Relaxed structures from a DFT study of these cases:
- solid Ni(C12H28NP2Se)2 (C12H28NP2Se has SMILES CC(C)P(N=P([Se-])(C(C)C)C(C)C)C(C)C); molecular crystal, 2 formula units per primitive cell
- gaseous Ni(C12H28NP2Se)2 (C12H28NP2Se has SMILES CC(C)P(N=P([Se-])(C(C)C)C(C)C)C(C)C); 2 formula units per primitive cell

They can include metastable forms, forms that only their symmetry keeps from distorting, and reference structures, such as a clean host or a free molecule. Many lattices were held, and may come from another functional.

The crystal (Ni(C12H28NP2Se)2), relaxed in rev-vdW-DF2 with the lattice free:
{"group": "P2_1/c", "cell": {"a": 8.925, "b": 19.57, "c": 11.086, "beta": 126.25}, "sites": [["C", "4e", 0.0635, 0.1959, 0.7007], ["C", "4e", 0.0722, 0.6533, 0.0586], ["C", "4e", 0.0851, 0.1139, 0.2377], ["C", "4e", 0.1112, 0.6927, 0.9609], ["C", "4e", 0.1451, 0.1358, 0.0459], ["C", "4e", 0.1716, 0.0857, 0.1633], ["C", "4e", 0.3212, 0.0123, 0.7021], ["C", "4e", 0.3473, 0.5231, 0.5713], ["C", "4e", 0.3659, 0.7237, 0.8857], ["C", "4e", 0.4313, 0.71, 0.4769], ["C", "4e", 0.4912, 0.1988, 0.6385], ["C", "4e", 0.4928, 0.0251, 0.1952], ["H", "4e", 0.0046, 0.645, 0.5402], ["H", "4e", 0.0157, 0.6022, 0.0116], ["H", "4e", 0.0333, 0.181, 0.4386], ["H", "4e", 0.0433, 0.2242, 0.776], ["H", "4e", 0.0642, 0.6242, 0.3471], ["H", "4e", 0.0989, 0.0781, 0.3203], ["H", "4e", 0.1045, 0.0365, 0.1091], ["H", "4e", 0.111, 0.1438, 0.7457], ["H", "4e", 0.1527, 0.1624, 0.295], ["H", "4e", 0.1549, 0.7453, 0.0055], ["H", "4e", 0.1752, 0.2215, 0.7033], ["H", "4e", 0.1977, 0.6472, 0.1739], ["H", "4e", 0.2024, 0.1163, 0.9877], ["H", "4e", 0.214, 0.1847, 0.0987], ["H", "4e", 0.2154, 0.5191, 0.1065], ["H", "4e", 0.2201, 0.0035, 0.9817], ["H", "4e", 0.2325, 0.7328, 0.7752], ["H", "4e", 0.2669, 0.0274, 0.7656], ["H", "4e", 0.3072, 0.5631, 0.6174], ["H", "4e", 0.3248, 0.6865, 0.4843], ["H", "4e", 0.3397, 0.0589, 0.6562], ["H", "4e", 0.358, 0.1868, 0.5307], ["H", "4e", 0.4067, 0.5487, 0.5197], ["H", "4e", 0.4444, 0.2194, 0.9087], ["H", "4e", 0.4614, 0.6524, 0.7919], ["H", "4e", 0.4672, 0.2395, 0.6941], ["H", "4e", 0.4684, 0.6726, 0.424], ["H", "4e", 0.4873, 0.5694, 0.3561], ["N", "4e", 0.4829, 0.6433, 0.1453], ["Ni", "2d", 0.5, 0, 0.5], ["P", "4e", 0.3131, 0.6574, 0.9751], ["P", "4e", 0.4216, 0.0661, 0.3074], ["Se", "4e", 0.2293, 0.5606, 0.84]]}

A free molecule (24 C, 56 H, 2 N, 1 Ni, 4 P and 2 Se atoms), relaxed in rev-vdW-DF2:
89
pbc="F F F"
H -2.373 -4.624 0.924
H -2.116 -2.888 1.229
H -1.022 -3.761 0.133
H -4.716 -4.35 0.152
H -5.159 -3.193 -1.124
H -4.656 -2.593 0.471
H -3.223 -2.883 -5.029
H -2.69 -3.845 -3.635
H -1.653 -2.538 -4.26
H -2.421 -0.083 -4.075
H -3.899 0.32 -3.156
H -4.02 -0.484 -4.748
H 2.373 4.624 -0.924
H 2.116 2.888 -1.229
H 1.022 3.761 -0.133
H 4.716 4.35 -0.152
H 5.159 3.193 1.124
H 4.656 2.593 -0.471
H 3.223 2.883 5.029
H 2.69 3.845 3.635
H 1.653 2.538 4.26
H 2.421 0.083 4.075
H 3.899 -0.32 3.156
H 4.02 0.484 4.748
H -3.045 -0.266 3.684
H -1.608 -0.703 2.72
H -3.225 -1.312 2.256
H -4.842 1.224 2.702
H -4.942 0.26 1.2
H -4.632 2.008 1.118
H -2.463 4.35 -0.485
H -1.269 3.504 0.532
H -2.993 3.48 0.971
H -1.884 3.172 -2.607
H -0.527 2.437 -1.706
H -1.637 1.403 -2.622
H 3.045 0.266 -3.684
H 1.608 0.703 -2.72
H 3.225 1.312 -2.256
H 4.842 -1.224 -2.702
H 4.942 -0.26 -1.2
H 4.632 -2.008 -1.118
H 2.463 -4.35 0.485
H 1.269 -3.504 -0.532
H 2.993 -3.48 -0.971
H 1.884 -3.172 2.607
H 0.527 -2.437 1.706
H 1.637 -1.403 2.622
H -2.834 -4.102 -1.51
H -4.416 -2.134 -2.944
H 2.834 4.102 1.51
H 4.416 2.134 2.944
H -2.393 1.65 2.243
H -3.524 2.116 -1.061
H 2.393 -1.65 -2.243
H 3.524 -2.116 1.061
N -3.186 -0.507 -0.623
N 3.186 0.507 0.623
Se -0.372 -1.467 -1.741
Se 0.372 1.467 1.741
C -2.068 -3.673 0.458
C -4.469 -3.369 -0.285
C -2.697 -2.832 -4.063
C -3.435 -0.426 -3.817
C 2.068 3.673 -0.458
C 4.469 3.369 0.285
C 2.697 2.832 4.063
C 3.435 0.426 3.817
C -2.677 -0.446 2.661
C -4.418 1.094 1.692
C -2.291 3.447 0.126
C -1.582 2.304 -1.997
C 2.677 0.446 -2.661
C 4.418 -1.094 -1.692
C 2.291 -3.447 -0.126
C 1.582 -2.304 1.997
C -2.995 -3.351 -0.716
C -3.382 -1.804 -3.155
C 2.995 3.351 0.716
C 3.382 1.804 3.155
C -2.919 0.79 1.79
C -2.466 2.202 -0.748
C 2.919 -0.79 -1.79
C 2.466 -2.202 0.748
P -2.593 -1.709 -1.483
P 2.593 1.709 1.483
P -2.155 0.562 0.107
P 2.155 -0.562 -0.107
Ni 0 0 0
